Relaxed crystal structures

CaEuAs2 (P-6m2), relaxed in r2SCAN:
{"group": "P-6m2", "cell": {"a": 4.566, "c": 6.025}, "sites": [["Ca", "1a", 0, 0, 0], ["Eu", "1d", "1/3", "2/3", 0.5], ["As", "2i", "2/3", "1/3", 0.2341]]}

YbAs (Fm-3m), relaxed in r2SCAN:
{"group": "Fm-3m", "cell": {"a": 5.777}, "sites": [["Yb", "4a", 0, 0, 0], ["As", "4b", 0.5, 0.5, 0.5]]}

SrAs (P-62m), relaxed in r2SCAN:
{"group": "P-62m", "cell": {"a": 8.306, "c": 6.219}, "sites": [["Sr", "3f", 0.3118, 0, 0], ["Sr", "3g", 0.6463, 0, 0.5], ["As", "2e", 0, 0, 0.2985], ["As", "4h", "1/3", "2/3", 0.2068]]}

LaAuAs2 (P21/m), relaxed in r2SCAN:
{"group": "P2_1/m", "cell": {"a": 4.203, "b": 4.119, "c": 10.516, "beta": 91.6}, "sites": [["La", "2e", 0.2652, 0.25, 0.2627], ["Au", "2e", 0.7511, 0.25, 0.0011], ["As", "2e", 0.241, 0.25, 0.8275], ["As", "2e", 0.8126, 0.25, 0.4946]]}

Li2MnAs (F-43m), relaxed in PBE:
{"group": "F-43m", "cell": {"a": 6.1}, "sites": [["As", "4a", 0, 0, 0], ["Li", "4b", 0.5, 0.5, 0.5], ["Mn", "4c", 0.25, 0.25, 0.25], ["Li", "4d", 0.75, 0.75, 0.75]]}

Li7Pt2As3 (P3m1), relaxed in PBE:
{"group": "P3m1", "cell": {"a": 4.311, "c": 10.537}, "sites": [["As", "1a", 0, 0, 0.003], ["As", "1c", "2/3", "1/3", 0.3286], ["As", "1b", "1/3", "2/3", 0.6607], ["Pt", "1a", 0, 0, 0.2596], ["Li", "1c", "2/3", "1/3", 0.5831], ["Pt", "1b", "1/3", "2/3", 0.9158], ["Li", "1a", 0, 0, 0.5105], ["Li", "1c", "2/3", "1/3", 0.8357], ["Li", "1b", "1/3", "2/3", 0.1636], ["Li", "1a", 0, 0, 0.7576], ["Li", "1c", "2/3", "1/3", 0.0824], ["Li", "1b", "1/3", "2/3", 0.4032]]}

Li7Pt2As3 (P3m1), relaxed in r2SCAN:
{"group": "P3m1", "cell": {"a": 4.278, "c": 10.453}, "sites": [["As", "1a", 0, 0, 0.003], ["As", "1c", "2/3", "1/3", 0.3277], ["As", "1b", "1/3", "2/3", 0.6611], ["Pt", "1a", 0, 0, 0.2592], ["Li", "1c", "2/3", "1/3", 0.5829], ["Pt", "1b", "1/3", "2/3", 0.9164], ["Li", "1a", 0, 0, 0.5105], ["Li", "1c", "2/3", "1/3", 0.8359], ["Li", "1b", "1/3", "2/3", 0.1638], ["Li", "1a", 0, 0, 0.7579], ["Li", "1c", "2/3", "1/3", 0.082], ["Li", "1b", "1/3", "2/3", 0.4031]]}

Li7Au2As3 (P3m1), no spin, relaxed in r2SCAN:
{"group": "P3m1", "cell": {"a": 4.402, "c": 10.731}, "sites": [["As", "1a", 0, 0, 0.003], ["As", "1c", "2/3", "1/3", 0.345], ["As", "1b", "1/3", "2/3", 0.6582], ["Au", "1a", 0, 0, 0.2538], ["Li", "1c", "2/3", "1/3", 0.59], ["Au", "1b", "1/3", "2/3", 0.9179], ["Li", "1a", 0, 0, 0.5057], ["Li", "1c", "2/3", "1/3", 0.8466], ["Li", "1b", "1/3", "2/3", 0.1665], ["Li", "1a", 0, 0, 0.7539], ["Li", "1c", "2/3", "1/3", 0.0976], ["Li", "1b", "1/3", "2/3", 0.4104]]}

Li5Mg2Rh2As3 (P3m1), relaxed in PBE:
{"group": "P3m1", "cell": {"a": 4.357, "c": 10.731}, "sites": [["As", "1a", 0, 0, 0.003], ["As", "1c", "2/3", "1/3", 0.3267], ["As", "1b", "1/3", "2/3", 0.6587], ["Rh", "1a", 0, 0, 0.2563], ["Li", "1c", "2/3", "1/3", 0.5732], ["Rh", "1b", "1/3", "2/3", 0.9103], ["Li", "1a", 0, 0, 0.5019], ["Mg", "1c", "2/3", "1/3", 0.8389], ["Mg", "1b", "1/3", "2/3", 0.1627], ["Li", "1a", 0, 0, 0.7507], ["Li", "1c", "2/3", "1/3", 0.0843], ["Li", "1b", "1/3", "2/3", 0.408]]}

Li7Ni2As3 (P3m1), relaxed in r2SCAN:
{"group": "P3m1", "cell": {"a": 4.137, "c": 10.176}, "sites": [["As", "1a", 0, 0, 0.003], ["As", "1c", "2/3", "1/3", 0.3222], ["As", "1b", "1/3", "2/3", 0.6721], ["Ni", "1a", 0, 0, 0.2537], ["Li", "1c", "2/3", "1/3", 0.5842], ["Ni", "1b", "1/3", "2/3", 0.9196], ["Li", "1a", 0, 0, 0.5048], ["Li", "1c", "2/3", "1/3", 0.8362], ["Li", "1b", "1/3", "2/3", 0.1636], ["Li", "1a", 0, 0, 0.7578], ["Li", "1c", "2/3", "1/3", 0.0797], ["Li", "1b", "1/3", "2/3", 0.4068]]}

Li7Pt2As3 (Imm2), relaxed in r2SCAN:
{"group": "Imm2", "cell": {"a": 4.275, "b": 12.866, "c": 6.066}, "sites": [["As", "2a", 0, 0, 0], ["As", "4d", 0, 0.3339, 0.0001], ["Li", "2a", 0, 0, 0.5091], ["Li", "4d", 0, 0.3334, 0.4909], ["Li", "2b", 0, 0.5, 0.7469], ["Pt", "4d", 0, 0.1713, 0.7424], ["Li", "2b", 0, 0.5, 0.2561], ["Li", "4d", 0, 0.1737, 0.246]]}

Li7Au2As3 (Imm2), no spin, relaxed in r2SCAN:
{"group": "Imm2", "cell": {"a": 4.394, "b": 13.174, "c": 6.182}, "sites": [["As", "2a", 0, 0, 0], ["As", "4d", 0, 0.3408, -0.0306], ["Li", "2a", 0, 0, 0.4782], ["Li", "4d", 0, 0.3311, 0.4775], ["Li", "2b", 0, 0.5, 0.726], ["Au", "4d", 0, 0.1668, 0.731], ["Li", "2b", 0, 0.5, 0.2424], ["Li", "4d", 0, 0.1757, 0.2197]]}

Li7Pt2As3 (P-3m1), relaxed in r2SCAN:
{"group": "P-3m1", "cell": {"a": 4.366, "c": 10.473}, "sites": [["As", "1a", 0, 0, 0], ["As", "2d", "1/3", "2/3", 0.6339], ["Pt", "2d", "1/3", "2/3", 0.3696], ["Li", "1b", 0, 0, 0.5], ["Li", "2c", 0, 0, 0.2593], ["Li", "2d", "1/3", "2/3", 0.1245], ["Li", "2d", "1/3", "2/3", 0.8832]]}

Li7Au2As3 (P-3m1), no spin, relaxed in r2SCAN:
{"group": "P-3m1", "cell": {"a": 4.421, "c": 11.257}, "sites": [["As", "1a", 0, 0, 0], ["As", "2d", "1/3", "2/3", 0.6753], ["Au", "2d", "1/3", "2/3", 0.3568], ["Li", "1b", 0, 0, 0.5], ["Li", "2c", 0, 0, 0.2497], ["Li", "2d", "1/3", "2/3", 0.1346], ["Li", "2d", "1/3", "2/3", 0.9093]]}

Li7Pd2As3 (P3m1), relaxed in r2SCAN:
{"group": "P3m1", "cell": {"a": 4.284, "c": 10.491}, "sites": [["As", "1a", 0, 0, 0.003], ["As", "1c", "2/3", "1/3", 0.3302], ["As", "1b", "1/3", "2/3", 0.6617], ["Pd", "1a", 0, 0, 0.2566], ["Li", "1c", "2/3", "1/3", 0.5838], ["Pd", "1b", "1/3", "2/3", 0.9159], ["Li", "1a", 0, 0, 0.5071], ["Li", "1c", "2/3", "1/3", 0.8369], ["Li", "1b", "1/3", "2/3", 0.1633], ["Li", "1a", 0, 0, 0.7557], ["Li", "1c", "2/3", "1/3", 0.0843], ["Li", "1b", "1/3", "2/3", 0.4065]]}
